Relaxed structures from a DFT study of the C49 ZrSi2(001) / 7.3 O atoms per nm² / C49 ZrSi2(001) junction

They can include metastable forms and reference structures, such as a clean host or a free molecule. Learned potentials proposed many of the starting structures, and made any amorphous part.

The stack (O6Si86Zr43), relaxed in r2SCAN under constraints:
135
Lattice="9.2654 0 0 2.6603 8.8753 0 0 0 39" pbc="T T F"
Si 5.342 1.677 6.5
Zr 2.526 1.88 6.5
Si 8.811 1.96 6.5
Si 3.141 4.636 6.5
Zr 9.59 4.838 6.5
Si 6.609 4.919 6.5
Si 10.204 7.594 6.5
Zr 7.388 7.797 6.5
Si 4.408 7.877 6.5
Zr 0 0 8.333
Si 6.449 0.202 8.333
Si 10.044 2.878 8.333
Zr 7.064 2.958 8.333
Si 4.247 3.161 8.333
Si 7.842 5.836 8.333
Zr 4.862 5.917 8.333
Si 2.045 6.119 8.333
Si 5.64 8.795 8.333
Si 5.342 1.677 10.166
Zr 2.526 1.88 10.166
Si 8.811 1.96 10.166
Si 3.141 4.636 10.166
Zr 9.59 4.838 10.166
Si 6.609 4.919 10.166
Si 10.204 7.594 10.166
Zr 7.388 7.797 10.166
Si 4.408 7.877 10.166
Zr 0.01 0 12.019
Si 6.445 0.197 12.001
Si 10.034 2.883 11.994
Zr 7.065 2.973 12.022
Si 4.236 3.162 12
Si 7.834 5.828 12.01
Zr 4.873 5.923 12.03
Si 2.042 6.115 12.007
Si 5.633 8.788 12.002
Si 5.327 1.68 13.843
Zr 2.494 1.869 13.829
Si 8.809 1.964 13.827
Si 10.189 7.593 13.849
Si 3.135 4.632 13.852
Zr 9.577 4.826 13.862
Si 6.612 4.923 13.87
Zr 7.369 7.781 13.862
Si 4.412 7.875 13.854
Zr 9.26 0.024 15.64
Si 4.226 3.157 15.614
Si 6.472 0.199 15.7
Si 9.952 2.81 15.705
Zr 7.09 2.936 15.65
Si 7.811 5.81 15.73
Zr 4.869 5.935 15.714
Si 2.006 6.151 15.746
Si 5.608 8.769 15.685
Si 5.255 1.632 17.433
Si 3.02 4.653 17.436
Si 10.024 7.554 17.462
Zr 7.275 7.764 17.548
Zr 2.461 1.875 17.575
O 0.744 0.281 17.728
Zr 9.556 4.722 17.684
O 7.644 3.57 17.807
Si 6.404 4.769 17.842
Si 4.314 7.721 17.925
Zr 8.296 1.497 18.382
O 9.999 2.656 18.706
Si 4.622 3.58 18.818
O 7.159 5.919 18.771
O 5.559 8.536 18.755
Si 3.256 6.151 19.366
O 9.475 4.906 19.736
Si 10.751 7.744 19.803
Si 5.838 1.687 19.884
Si 8.569 8.409 20.731
Si 3.59 2.728 20.769
Zr 10.018 3.057 20.805
Zr 7.876 5.725 20.833
Zr 5.673 8.799 20.926
Si 0.219 0.29 21.031
Si 4.978 6.086 21.041
Si 7.298 3.027 21.106
Zr 5.45 1.718 22.723
Si 2.459 1.846 22.723
Si 6.057 4.505 22.683
Si 9.732 4.961 22.682
Si 3.891 7.492 22.715
Si 7.374 7.745 22.699
Si 8.326 1.586 22.762
Zr 3.257 4.697 22.754
Zr 10.339 7.707 22.759
Si 0.131 0.102 24.618
Si 3.699 2.738 24.563
Zr 10.02 2.875 24.592
Si 7.183 3.047 24.597
Si 10.775 5.727 24.589
Zr 7.814 5.794 24.557
Si 4.981 5.999 24.586
Si 8.57 8.658 24.561
Zr 5.612 8.768 24.579
Si 8.281 1.57 26.41
Zr 5.454 1.747 26.394
Si 2.481 1.842 26.419
Si 6.078 4.52 26.41
Zr 3.257 4.711 26.395
Si 9.547 4.808 26.428
Si 3.882 7.474 26.418
Si 7.35 7.749 26.412
Zr 10.319 7.677 26.399
Si 0.12 0.084 28.255
Si 3.715 2.759 28.255
Zr 10 2.84 28.255
Si 7.184 3.042 28.255
Si 10.778 5.718 28.255
Zr 7.798 5.798 28.255
Si 4.982 6.001 28.255
Si 8.577 8.676 28.255
Zr 5.597 8.757 28.255
Si 8.279 1.559 30.088
Si 2.482 1.842 30.088
Zr 5.462 1.761 30.088
Si 6.077 4.517 30.088
Zr 3.261 4.72 30.088
Si 9.546 4.8 30.088
Si 3.875 7.476 30.088
Zr 10.324 7.678 30.088
Si 7.344 7.759 30.088
Si 0.12 0.084 31.922
Si 3.715 2.759 31.922
Zr 10 2.84 31.922
Si 7.184 3.042 31.922
Si 10.778 5.718 31.922
Zr 7.798 5.798 31.922
Si 4.982 6.001 31.922
Si 8.577 8.676 31.922
Zr 5.597 8.757 31.922

The stack (O6Si86Zr43), relaxed in r2SCAN under constraints:
135
Lattice="9.2654 0 0 2.6603 8.8753 0 0 0 39" pbc="T T F"
Si 5.342 1.677 6.5
Zr 2.526 1.88 6.5
Si 8.811 1.96 6.5
Si 3.141 4.636 6.5
Zr 9.59 4.838 6.5
Si 6.609 4.919 6.5
Si 10.204 7.594 6.5
Zr 7.388 7.797 6.5
Si 4.408 7.877 6.5
Zr 0 0 8.333
Si 6.449 0.202 8.333
Si 10.044 2.878 8.333
Zr 7.064 2.958 8.333
Si 4.247 3.161 8.333
Si 7.842 5.836 8.333
Zr 4.862 5.917 8.333
Si 2.045 6.119 8.333
Si 5.64 8.795 8.333
Si 5.342 1.677 10.166
Zr 2.526 1.88 10.166
Si 8.811 1.96 10.166
Si 3.141 4.636 10.166
Zr 9.59 4.838 10.166
Si 6.609 4.919 10.166
Si 10.204 7.594 10.166
Zr 7.388 7.797 10.166
Si 4.408 7.877 10.166
Si 6.44 0.201 12.015
Si 10.039 2.875 12
Zr 7.062 2.968 12.021
Si 4.231 3.158 12.025
Si 7.832 5.835 12.005
Zr 4.865 5.918 12.022
Si 2.035 6.112 12.011
Si 5.633 8.792 12.001
Zr 2.668 8.871 12.023
Si 5.328 1.669 13.848
Si 8.798 1.958 13.828
Si 3.129 4.626 13.841
Si 6.601 4.917 13.85
Si 10.19 7.583 13.841
Si 4.419 7.862 13.846
Zr 2.5 1.86 13.868
Zr 9.559 4.824 13.851
Zr 7.362 7.783 13.858
Zr 7.056 2.94 15.64
Si 9.945 2.831 15.676
Si 7.761 5.815 15.711
Zr 4.867 5.888 15.7
Si 1.973 6.146 15.718
Si 5.552 8.7 15.693
Zr 2.663 8.873 15.658
Si 6.445 0.197 15.769
Si 4.178 3.148 15.785
Si 5.218 1.582 17.403
Si 2.999 4.554 17.432
Si 9.999 7.492 17.45
O 0.548 0.497 17.635
Zr 9.481 4.732 17.576
Zr 7.189 7.783 17.61
Zr 2.306 1.658 17.695
O 7.571 3.544 17.78
Si 6.388 4.782 17.842
Zr 8.206 1.538 18.321
Si 4.213 6.576 18.283
O 9.884 2.739 18.708
O 7.363 5.843 18.699
O 5.586 8.714 18.728
Si 4.562 4.272 19.242
Si 2.285 7.502 19.224
Si 5.621 1.746 19.769
O 9.639 5.015 19.786
Si 3.464 2.673 20.623
Si 8.533 8.452 20.626
Si 10.816 5.835 20.706
Zr 9.919 2.936 20.818
Zr 7.787 5.792 20.842
Si 4.944 6.053 20.849
Zr 5.553 8.798 20.787
Si 9.319 0.21 20.926
Si 7.177 3.037 20.984
Zr 5.324 1.735 22.644
Si 2.379 1.854 22.646
Si 5.984 4.516 22.628
Zr 3.141 4.694 22.605
Si 3.743 7.49 22.595
Si 7.278 7.8 22.614
Si 8.166 1.573 22.684
Si 9.499 4.862 22.697
Zr 10.185 7.696 22.698
Si 9.273 0.079 24.526
Si 3.589 2.749 24.481
Zr 9.895 2.848 24.522
Si 7.065 3.048 24.519
Si 10.688 5.729 24.506
Zr 7.685 5.806 24.493
Si 4.854 6.005 24.49
Si 8.447 8.669 24.497
Zr 5.48 8.751 24.485
Si 8.153 1.555 26.339
Si 2.363 1.834 26.336
Zr 5.328 1.751 26.312
Si 5.951 4.513 26.336
Zr 3.13 4.704 26.313
Si 9.426 4.803 26.338
Si 3.747 7.469 26.333
Zr 10.185 7.668 26.329
Si 7.216 7.76 26.335
Si 9.254 0.075 28.175
Si 3.584 2.75 28.175
Zr 9.869 2.831 28.175
Si 7.053 3.033 28.175
Si 10.648 5.709 28.175
Zr 7.667 5.789 28.175
Si 4.851 5.992 28.175
Zr 5.466 8.748 28.175
Si 8.446 8.667 28.175
Si 8.148 1.55 30.008
Si 2.351 1.833 30.008
Zr 5.331 1.752 30.008
Si 5.946 4.508 30.008
Zr 3.13 4.711 30.008
Si 9.415 4.791 30.008
Si 3.744 7.467 30.008
Si 7.213 7.75 30.008
Zr 10.193 7.669 30.008
Si 9.254 0.075 31.841
Si 3.584 2.75 31.841
Zr 9.869 2.831 31.841
Si 7.053 3.033 31.841
Si 10.648 5.709 31.841
Zr 7.667 5.789 31.841
Si 4.851 5.992 31.841
Zr 5.466 8.748 31.841
Si 8.446 8.667 31.841

The stack (O6Si84Zr42), relaxed in r2SCAN under constraints:
132
Lattice="9.2654 0 0 2.6603 8.8753 0 0 0 39" pbc="T T F"
Si 5.342 1.677 6.5
Zr 2.526 1.88 6.5
Si 8.811 1.96 6.5
Si 3.141 4.636 6.5
Zr 9.59 4.838 6.5
Si 6.609 4.919 6.5
Si 10.204 7.594 6.5
Zr 7.388 7.797 6.5
Si 4.408 7.877 6.5
Zr 0 0 8.333
Si 6.449 0.202 8.333
Si 10.044 2.878 8.333
Zr 7.064 2.958 8.333
Si 4.247 3.161 8.333
Si 7.842 5.836 8.333
Zr 4.862 5.917 8.333
Si 2.045 6.119 8.333
Si 5.64 8.795 8.333
Si 5.342 1.677 10.166
Zr 2.526 1.88 10.166
Si 8.811 1.96 10.166
Si 3.141 4.636 10.166
Zr 9.59 4.838 10.166
Si 6.609 4.919 10.166
Si 10.204 7.594 10.166
Zr 7.388 7.797 10.166
Si 4.408 7.877 10.166
Zr 0.001 0.006 12.028
Si 6.438 0.193 12.028
Si 10.049 2.881 12.003
Zr 7.071 2.957 12.028
Si 4.236 3.142 12.037
Si 7.84 5.836 11.993
Zr 4.855 5.913 12.025
Si 2.024 6.115 12.037
Si 5.639 8.792 11.994
Si 5.339 1.662 13.833
Si 3.124 4.623 13.841
Si 6.618 4.928 13.827
Si 10.183 7.601 13.834
Zr 7.361 7.778 13.843
Si 4.42 7.882 13.831
Zr 2.511 1.84 13.875
Si 8.845 1.986 13.866
Zr 9.548 4.831 13.873
Zr 4.815 5.878 15.596
Si 10.045 2.87 15.658
Zr 7.045 2.972 15.691
Si 7.648 5.785 15.71
Si 5.537 8.621 15.717
Zr 2.666 8.859 15.692
Si 6.393 0.179 15.786
Si 4.229 3.1 15.833
Si 1.971 6.12 15.832
Si 3.104 4.614 17.38
Si 10.024 7.535 17.426
Si 5.228 1.56 17.457
O 0.512 0.486 17.688
Zr 2.297 1.689 17.737
O 7.717 3.28 17.697
Zr 9.322 4.656 17.691
Zr 7.225 7.685 17.741
O 0.898 2.88 18.706
O 7.599 5.87 18.661
O 5.617 8.707 18.694
Si 8.535 0.21 18.772
Si 7.076 2.171 18.779
Si 3.663 5.009 19.647
O 9.822 5.157 19.717
Si 3.755 2.707 20.523
Si 10.991 6.019 20.597
Si 8.53 8.625 20.577
Zr 10.092 3.037 20.732
Zr 7.935 5.881 20.687
Zr 5.707 8.874 20.713
Si 0.245 0.212 20.901
Si 7.283 3.12 20.92
Si 5.189 6.143 20.919
Si 8.362 1.637 22.532
Zr 5.501 1.8 22.536
Si 2.585 1.979 22.531
Si 6.153 4.586 22.54
Si 3.943 7.53 22.526
Zr 3.33 4.751 22.598
Si 9.716 4.943 22.587
Zr 10.373 7.74 22.559
Si 7.454 7.843 22.554
Si 0.177 0.151 24.437
Si 3.78 2.811 24.407
Zr 10.077 2.911 24.429
Si 7.243 3.096 24.429
Si 10.862 5.798 24.428
Zr 7.866 5.872 24.421
Si 8.61 8.727 24.411
Zr 5.661 8.819 24.4
Si 5.041 6.06 24.459
Si 8.335 1.62 26.24
Zr 5.509 1.81 26.241
Si 6.138 4.571 26.243
Zr 3.315 4.766 26.247
Si 3.931 7.538 26.244
Zr 10.368 7.732 26.242
Si 2.543 1.899 26.251
Si 9.61 4.861 26.256
Si 7.394 7.813 26.254
Si 0.173 0.137 28.094
Si 3.768 2.812 28.094
Zr 10.053 2.893 28.094
Si 7.237 3.096 28.094
Si 10.831 5.771 28.094
Zr 7.851 5.851 28.094
Si 5.035 6.054 28.094
Si 8.63 8.729 28.094
Zr 5.65 8.81 28.094
Si 8.332 1.612 29.927
Zr 5.515 1.815 29.927
Si 2.535 1.895 29.927
Si 6.13 4.571 29.927
Zr 3.314 4.773 29.927
Si 9.599 4.854 29.927
Si 3.928 7.529 29.927
Zr 10.377 7.731 29.927
Si 7.397 7.812 29.927
Si 0.173 0.137 31.76
Si 3.768 2.812 31.76
Zr 10.053 2.893 31.76
Si 7.237 3.096 31.76
Si 10.831 5.771 31.76
Zr 7.851 5.851 31.76
Si 5.035 6.054 31.76
Si 8.63 8.729 31.76
Zr 5.65 8.81 31.76

The stack (O6Si86Zr43), relaxed in r2SCAN under constraints:
135
Lattice="9.2654 0 0 2.6603 8.8753 0 0 0 39" pbc="T T F"
Si 5.342 1.677 6.5
Zr 2.526 1.88 6.5
Si 8.811 1.96 6.5
Si 3.141 4.636 6.5
Zr 9.59 4.838 6.5
Si 6.609 4.919 6.5
Si 10.204 7.594 6.5
Zr 7.388 7.797 6.5
Si 4.408 7.877 6.5
Zr 0 0 8.333
Si 6.449 0.202 8.333
Si 10.044 2.878 8.333
Zr 7.064 2.958 8.333
Si 4.247 3.161 8.333
Si 7.842 5.836 8.333
Zr 4.862 5.917 8.333
Si 2.045 6.119 8.333
Si 5.64 8.795 8.333
Si 5.342 1.677 10.166
Zr 2.526 1.88 10.166
Si 8.811 1.96 10.166
Si 3.141 4.636 10.166
Zr 9.59 4.838 10.166
Si 6.609 4.919 10.166
Si 10.204 7.594 10.166
Zr 7.388 7.797 10.166
Si 4.408 7.877 10.166
Zr 0.011 0.001 12.018
Si 6.444 0.197 12.01
Si 10.041 2.882 12
Zr 7.059 2.971 12.022
Si 4.234 3.163 12.017
Si 7.831 5.819 12.003
Zr 4.869 5.919 12.021
Si 2.041 6.104 12.021
Si 5.635 8.794 12.006
Si 5.342 1.664 13.836
Si 8.798 1.957 13.819
Si 3.138 4.649 13.847
Si 10.19 7.575 13.831
Zr 7.374 7.766 13.841
Si 4.408 7.863 13.845
Zr 2.515 1.874 13.861
Zr 9.561 4.827 13.871
Si 6.593 4.921 13.863
Zr 11.904 8.874 15.593
Si 6.448 0.187 15.712
Si 9.943 2.798 15.698
Zr 7.077 2.931 15.655
Si 7.706 5.758 15.722
Si 5.633 8.754 15.673
Si 4.227 3.15 15.771
Zr 4.84 5.96 15.753
Si 2.007 6.098 15.793
Si 5.214 1.523 17.367
Si 2.962 4.46 17.376
Si 10.011 7.495 17.408
Zr 7.304 7.67 17.548
Zr 2.421 1.788 17.552
Zr 9.487 4.717 17.591
O 0.712 0.321 17.676
O 7.599 3.424 17.78
Si 4.303 7.77 17.764
Zr 8.252 1.412 18.325
O 9.907 2.69 18.659
Si 4.509 5.394 18.742
O 7.656 5.704 18.701
O 5.522 8.528 18.67
Si 6.602 4.356 18.77
O 3.348 7.022 18.933
Si 11.055 7.567 19.561
Si 5.67 1.838 19.697
Si 3.586 2.733 20.506
Si 8.648 8.516 20.487
Si 10.698 5.464 20.56
Zr 10.075 2.835 20.754
Si 7.335 3.092 20.849
Zr 5.756 8.779 20.795
Zr 7.905 5.832 20.852
Si 5.167 6.018 20.944
Si 0.262 0.222 20.951
Zr 5.512 1.755 22.538
Zr 3.307 4.68 22.505
Si 3.966 7.459 22.539
Zr 10.397 7.624 22.515
Si 8.345 1.532 22.616
Si 2.604 1.851 22.552
Si 6.142 4.506 22.61
Si 9.637 4.807 22.593
Si 7.484 7.819 22.57
Si 0.181 0.068 24.44
Si 3.784 2.749 24.395
Zr 10.076 2.82 24.425
Si 10.859 5.697 24.402
Zr 7.876 5.795 24.427
Si 5.045 5.983 24.427
Zr 5.669 8.745 24.404
Si 8.678 8.682 24.404
Si 7.25 3.033 24.455
Zr 5.516 1.737 26.22
Si 2.557 1.827 26.247
Zr 3.315 4.686 26.226
Zr 10.377 7.651 26.223
Si 7.421 7.756 26.244
Si 8.344 1.534 26.26
Si 6.135 4.503 26.258
Si 9.616 4.784 26.25
Si 3.939 7.454 26.256
Si 0.179 0.061 28.087
Si 3.774 2.736 28.087
Zr 10.059 2.817 28.087
Si 7.243 3.02 28.087
Si 10.838 5.695 28.087
Zr 7.857 5.775 28.087
Si 5.041 5.978 28.087
Zr 5.656 8.734 28.087
Si 8.636 8.653 28.087
Si 8.338 1.536 29.921
Zr 5.521 1.739 29.921
Si 2.541 1.819 29.921
Si 6.136 4.495 29.921
Zr 3.32 4.697 29.921
Si 9.605 4.778 29.921
Si 3.934 7.453 29.921
Si 7.403 7.736 29.921
Zr 10.383 7.655 29.921
Si 0.179 0.061 31.754
Si 3.774 2.736 31.754
Zr 10.059 2.817 31.754
Si 7.243 3.02 31.754
Si 10.838 5.695 31.754
Zr 7.857 5.775 31.754
Si 5.041 5.978 31.754
Zr 5.656 8.734 31.754
Si 8.636 8.653 31.754

The stack (O6Si86Zr43), relaxed in r2SCAN under constraints:
135
Lattice="9.2654 0 0 2.6603 8.8753 0 0 0 39" pbc="T T F"
Si 5.342 1.677 6.5
Zr 2.526 1.88 6.5
Si 8.811 1.96 6.5
Si 3.141 4.636 6.5
Zr 9.59 4.838 6.5
Si 6.609 4.919 6.5
Si 10.204 7.594 6.5
Zr 7.388 7.797 6.5
Si 4.408 7.877 6.5
Zr 0 0 8.333
Si 6.449 0.202 8.333
Si 10.044 2.878 8.333
Zr 7.064 2.958 8.333
Si 4.247 3.161 8.333
Si 7.842 5.836 8.333
Zr 4.862 5.917 8.333
Si 2.045 6.119 8.333
Si 5.64 8.795 8.333
Si 5.342 1.677 10.166
Zr 2.526 1.88 10.166
Si 8.811 1.96 10.166
Si 3.141 4.636 10.166
Zr 9.59 4.838 10.166
Si 6.609 4.919 10.166
Si 10.204 7.594 10.166
Zr 7.388 7.797 10.166
Si 4.408 7.877 10.166
Si 6.445 0.195 12.016
Si 10.031 2.88 11.999
Zr 7.065 2.965 12.025
Si 4.23 3.164 12.017
Si 7.843 5.83 12.002
Zr 4.868 5.92 12.025
Si 2.038 6.109 12.021
Si 5.634 8.795 12.003
Zr 2.666 8.871 12.023
Si 5.326 1.672 13.833
Zr 2.491 1.87 13.844
Si 8.796 1.951 13.837
Si 3.126 4.633 13.846
Si 6.603 4.921 13.844
Si 10.198 7.571 13.839
Zr 7.37 7.784 13.839
Zr 9.564 4.816 13.863
Si 4.413 7.865 13.853
Zr 7.042 2.965 15.638
Zr 2.661 8.862 15.641
Si 6.425 0.215 15.733
Si 9.909 2.751 15.737
Si 7.766 5.815 15.699
Zr 4.879 5.896 15.702
Si 5.605 8.784 15.657
Si 4.16 3.16 15.756
Si 2.015 6.116 15.781
Si 5.186 1.585 17.371
Si 2.986 4.518 17.414
Si 10.054 7.563 17.419
Zr 9.477 4.748 17.536
Zr 7.251 7.764 17.532
Zr 2.362 1.762 17.552
Si 4.271 7.771 17.658
O 7.569 3.535 17.797
Si 6.384 4.783 17.871
Zr 8.106 1.481 18.317
O 5.429 8.63 18.624
O 9.876 2.413 18.697
O 7.384 5.856 18.689
O 3.427 7.148 18.93
Si 4.473 4.494 19.241
Si 11.184 7.588 19.498
O 9.639 4.864 19.738
Si 5.608 1.749 19.753
Si 3.518 2.687 20.556
Si 8.532 8.449 20.593
Si 10.786 5.637 20.734
Zr 9.953 2.84 20.81
Zr 7.822 5.747 20.832
Zr 5.628 8.766 20.819
Si 0.13 0.22 21.041
Si 7.208 2.997 20.976
Si 5.04 6.007 20.966
Zr 5.372 1.698 22.632
Si 2.459 1.815 22.616
Si 6.026 4.496 22.616
Zr 3.187 4.643 22.613
Si 3.822 7.424 22.588
Si 7.322 7.745 22.612
Si 8.202 1.53 22.68
Si 9.517 4.789 22.686
Zr 10.238 7.627 22.654
Si 0.049 0.032 24.531
Si 3.637 2.697 24.477
Zr 9.949 2.787 24.508
Si 7.109 2.993 24.537
Si 10.724 5.673 24.494
Zr 7.736 5.758 24.498
Si 4.908 5.95 24.509
Si 8.508 8.622 24.477
Zr 5.535 8.703 24.479
Si 8.202 1.504 26.33
Zr 5.376 1.698 26.305
Si 2.412 1.783 26.332
Si 5.999 4.465 26.332
Zr 3.177 4.65 26.309
Si 9.473 4.746 26.331
Si 3.801 7.418 26.328
Zr 10.234 7.618 26.318
Si 7.272 7.713 26.328
Si 0.04 0.024 28.17
Si 3.635 2.7 28.17
Zr 9.92 2.78 28.17
Si 7.103 2.983 28.17
Zr 7.718 5.739 28.17
Si 10.698 5.658 28.17
Si 4.902 5.941 28.17
Si 8.497 8.617 28.17
Zr 5.516 8.697 28.17
Si 8.199 1.499 30.003
Zr 5.382 1.702 30.003
Si 2.402 1.782 30.003
Si 5.997 4.458 30.003
Zr 3.181 4.66 30.003
Si 9.466 4.741 30.003
Si 3.795 7.416 30.003
Zr 10.244 7.619 30.003
Si 7.264 7.699 30.003
Si 0.04 0.024 31.836
Si 3.635 2.7 31.836
Zr 9.92 2.78 31.836
Si 7.103 2.983 31.836
Zr 7.718 5.739 31.836
Si 10.698 5.658 31.836
Si 4.902 5.941 31.836
Si 8.497 8.617 31.836
Zr 5.516 8.697 31.836

The stack (O6Si86Zr43), relaxed in r2SCAN under constraints:
135
Lattice="9.2654 0 0 2.6603 8.8753 0 0 0 39" pbc="T T F"
Si 5.342 1.677 6.5
Zr 2.526 1.88 6.5
Si 8.811 1.96 6.5
Si 3.141 4.636 6.5
Zr 9.59 4.838 6.5
Si 6.609 4.919 6.5
Si 10.204 7.594 6.5
Zr 7.388 7.797 6.5
Si 4.408 7.877 6.5
Zr 0 0 8.333
Si 6.449 0.202 8.333
Si 10.044 2.878 8.333
Zr 7.064 2.958 8.333
Si 4.247 3.161 8.333
Si 7.842 5.836 8.333
Zr 4.862 5.917 8.333
Si 2.045 6.119 8.333
Si 5.64 8.795 8.333
Si 5.342 1.677 10.166
Zr 2.526 1.88 10.166
Si 8.811 1.96 10.166
Si 3.141 4.636 10.166
Zr 9.59 4.838 10.166
Si 6.609 4.919 10.166
Si 10.204 7.594 10.166
Zr 7.388 7.797 10.166
Si 4.408 7.877 10.166
Si 6.444 0.2 12.017
Si 10.045 2.876 11.999
Zr 7.06 2.967 12.022
Si 4.231 3.158 12.023
Si 7.849 5.841 12.002
Zr 4.866 5.92 12.019
Si 2.04 6.106 12.019
Si 5.642 8.802 12.004
Zr 2.666 8.872 12.017
Si 5.317 1.674 13.844
Si 8.809 1.96 13.83
Si 3.123 4.619 13.848
Zr 9.565 4.809 13.849
Si 6.608 4.94 13.844
Si 10.194 7.575 13.815
Zr 7.378 7.788 13.844
Si 4.426 7.865 13.841
Zr 2.49 1.862 13.862
Zr 7.031 2.996 15.635
Zr 2.681 8.84 15.603
Si 6.439 0.212 15.746
Si 7.816 5.818 15.666
Zr 4.856 5.918 15.676
Si 5.58 8.745 15.707
Si 9.826 2.71 15.787
Si 4.176 3.151 15.792
Si 1.994 6.095 15.75
Si 5.278 1.621 17.424
Si 2.985 4.574 17.414
Si 10.111 7.538 17.411
Zr 2.381 1.786 17.557
Zr 9.463 4.725 17.554
Zr 7.333 7.713 17.561
Si 6.502 4.791 17.65
Si 4.282 7.68 17.689
Zr 8.15 1.454 18.141
O 9.702 2.64 18.619
O 7.589 5.705 18.602
O 5.466 8.475 18.636
O 5.582 4.21 18.882
Si 2.433 7.599 19.15
Si 4.127 4.821 19.494
O 2.655 1.978 19.738
O 9.847 4.987 19.732
Si 5.851 1.774 19.764
Si 10.996 5.847 20.645
Si 8.608 8.469 20.575
Si 3.804 2.788 20.675
Zr 10.059 2.89 20.767
Zr 7.953 5.795 20.801
Zr 5.598 8.842 20.808
Si 0.141 0.191 20.942
Si 7.345 3.078 21.008
Si 5.152 6.186 21.042
Zr 5.467 1.746 22.624
Si 2.533 1.902 22.64
Si 6.134 4.554 22.595
Zr 3.291 4.718 22.602
Si 9.635 4.843 22.649
Si 3.883 7.521 22.618
Zr 10.311 7.685 22.645
Si 7.389 7.804 22.58
Si 8.298 1.588 22.667
Si 0.13 0.092 24.524
Si 3.734 2.767 24.476
Zr 10.025 2.859 24.509
Si 7.202 3.052 24.525
Si 10.797 5.728 24.482
Zr 7.824 5.814 24.48
Si 4.987 6.023 24.521
Si 8.576 8.672 24.468
Zr 5.619 8.769 24.479
Si 8.285 1.565 26.325
Si 2.497 1.848 26.325
Zr 5.461 1.754 26.306
Si 6.085 4.529 26.324
Zr 3.258 4.717 26.303
Si 9.554 4.811 26.328
Si 3.884 7.479 26.325
Zr 10.316 7.676 26.311
Si 7.352 7.767 26.322
Si 0.124 0.087 28.164
Si 3.718 2.762 28.164
Zr 10.004 2.843 28.164
Si 7.187 3.045 28.164
Si 10.782 5.721 28.164
Zr 7.802 5.801 28.164
Si 4.986 6.004 28.164
Si 8.58 8.679 28.164
Zr 5.6 8.76 28.164
Si 8.282 1.562 29.997
Si 2.486 1.845 29.997
Zr 5.466 1.764 29.997
Si 6.081 4.52 29.997
Zr 3.264 4.723 29.997
Si 9.55 4.803 29.997
Si 3.879 7.479 29.997
Zr 10.328 7.681 29.997
Si 7.348 7.762 29.997
Si 0.124 0.087 31.831
Si 3.718 2.762 31.831
Zr 10.004 2.843 31.831
Si 7.187 3.045 31.831
Si 10.782 5.721 31.831
Zr 7.802 5.801 31.831
Si 4.986 6.004 31.831
Si 8.58 8.679 31.831
Zr 5.6 8.76 31.831

One of the parted halves (O6Si42Zr22), relaxed in r2SCAN with the first 27 atoms held:
70
Lattice="9.2654 0 0 2.6603 8.8753 0 0 0 39" pbc="T T F"
Si 5.342 1.677 6.5
Zr 2.526 1.88 6.5
Si 8.811 1.96 6.5
Si 3.141 4.636 6.5
Zr 9.59 4.838 6.5
Si 6.609 4.919 6.5
Si 10.204 7.594 6.5
Zr 7.388 7.797 6.5
Si 4.408 7.877 6.5
Zr 0 0 8.333
Si 6.449 0.202 8.333
Si 10.044 2.878 8.333
Zr 7.064 2.958 8.333
Si 4.247 3.161 8.333
Si 7.842 5.836 8.333
Zr 4.862 5.917 8.333
Si 2.045 6.119 8.333
Si 5.64 8.795 8.333
Si 5.342 1.677 10.166
Zr 2.526 1.88 10.166
Si 8.811 1.96 10.166
Si 3.141 4.636 10.166
Zr 9.59 4.838 10.166
Si 6.609 4.919 10.166
Si 10.204 7.594 10.166
Zr 7.388 7.797 10.166
Si 4.408 7.877 10.166
Zr 9.263 0.013 12.027
Si 6.45 0.215 11.998
Si 10.048 2.867 12.032
Zr 7.089 2.957 12.033
Si 4.247 3.15 12.013
Si 7.862 5.844 11.988
Zr 4.86 5.917 11.994
Si 2.037 6.102 12.008
Si 5.628 8.814 12.002
Si 3.111 4.636 13.812
Si 6.62 4.945 13.803
Si 10.201 7.564 13.84
Zr 7.373 7.798 13.79
Si 4.393 7.86 13.813
Si 5.354 1.693 13.851
Zr 2.514 1.87 13.903
Si 8.859 1.973 13.934
Zr 9.571 4.813 13.877
Si 6.46 0.211 15.617
Zr 4.869 5.898 15.62
Si 7.775 5.887 15.619
Si 2.094 6.063 15.642
Zr 7.128 3.07 15.689
Si 5.583 8.687 15.667
Zr 2.684 8.8 15.699
Si 4.27 3.113 15.78
Si 9.91 2.767 15.976
Si 5.483 1.618 17.314
Si 3.013 4.568 17.384
Zr 7.333 7.799 17.455
Si 6.694 5.13 17.573
Si 4.457 7.852 17.613
Zr 2.628 1.641 17.69
Zr 9.416 5.098 17.667
O 6.803 2.341 17.899
Si 10.599 8.169 17.924
O 9.369 7.123 18.273
O 4.532 0.93 18.466
Zr 8.833 2.035 18.612
Si 4.653 5.743 18.622
O 8.085 0.225 19.226
O 1.44 1.726 19.183
O 9.013 3.923 19.151
